Relaxed structures from a DFT study of a free-standing (0001) film of 6 cation layers cut from wurtzite (P63mc) GaN; 2×2 cell, with 3 × (Cl⁻ added on the positive face and H⁺ added on the negative face) per 35 Å² cell

They can include metastable forms, forms that only their symmetry keeps from distorting, and reference structures, such as a clean host or a free molecule. Many lattices were held, and may come from another functional. Learned potentials proposed many of the starting structures, and made any amorphous part.

A film (3 Cl, 24 Ga, 3 H and 24 N atoms), relaxed in r2SCAN+rVV10:
54
Lattice="6.3693 0 0 3.1847 5.516 0 0 0 30.7" pbc="T T F"
H 6.369 1.859 6.988
H 4.791 4.592 6.988
H 7.946 4.593 6.988
N 3.184 1.842 7.945
N 6.369 1.84 8.008
N 4.774 4.602 8.008
N 7.963 4.602 8.008
Ga 1.658 0.962 8.591
Ga 4.71 0.962 8.591
Ga 3.184 3.604 8.591
Ga 6.369 3.681 8.635
N 1.585 0.92 10.549
N 4.783 0.92 10.549
N 3.183 3.688 10.549
N 6.368 3.682 10.553
Ga 3.184 1.842 11.188
Ga 6.369 1.833 11.205
Ga 4.767 4.605 11.203
Ga 7.969 4.606 11.204
N 3.184 1.841 13.14
N 6.369 1.845 13.148
N 4.774 4.599 13.146
N 7.959 4.602 13.147
Ga 1.594 0.922 13.791
Ga 4.775 0.925 13.793
Ga 3.181 3.678 13.789
Ga 6.366 3.684 13.793
N 1.593 0.918 15.737
N 4.78 0.928 15.74
N 3.175 3.678 15.734
N 6.363 3.688 15.738
Ga 3.183 1.841 16.385
Ga 6.377 1.85 16.379
Ga 4.763 4.595 16.387
Ga 7.958 4.603 16.385
N 3.186 1.834 18.333
N 6.397 1.863 18.321
N 4.74 4.583 18.336
N 7.951 4.612 18.332
Ga 1.598 0.904 18.979
Ga 4.808 0.945 18.952
Ga 3.145 3.662 19.004
Ga 6.352 3.702 18.979
N 1.609 0.87 20.926
N 4.86 0.975 20.881
N 6.328 3.729 20.926
N 3.086 3.629 20.976
Ga 3.201 1.762 21.593
Ga 6.443 1.889 21.559
Ga 4.702 4.561 21.618
Ga 7.897 4.662 21.595
Cl 3.851 0.396 23.466
Cl 7.188 2.323 23.591
Cl 4.149 4.248 23.712
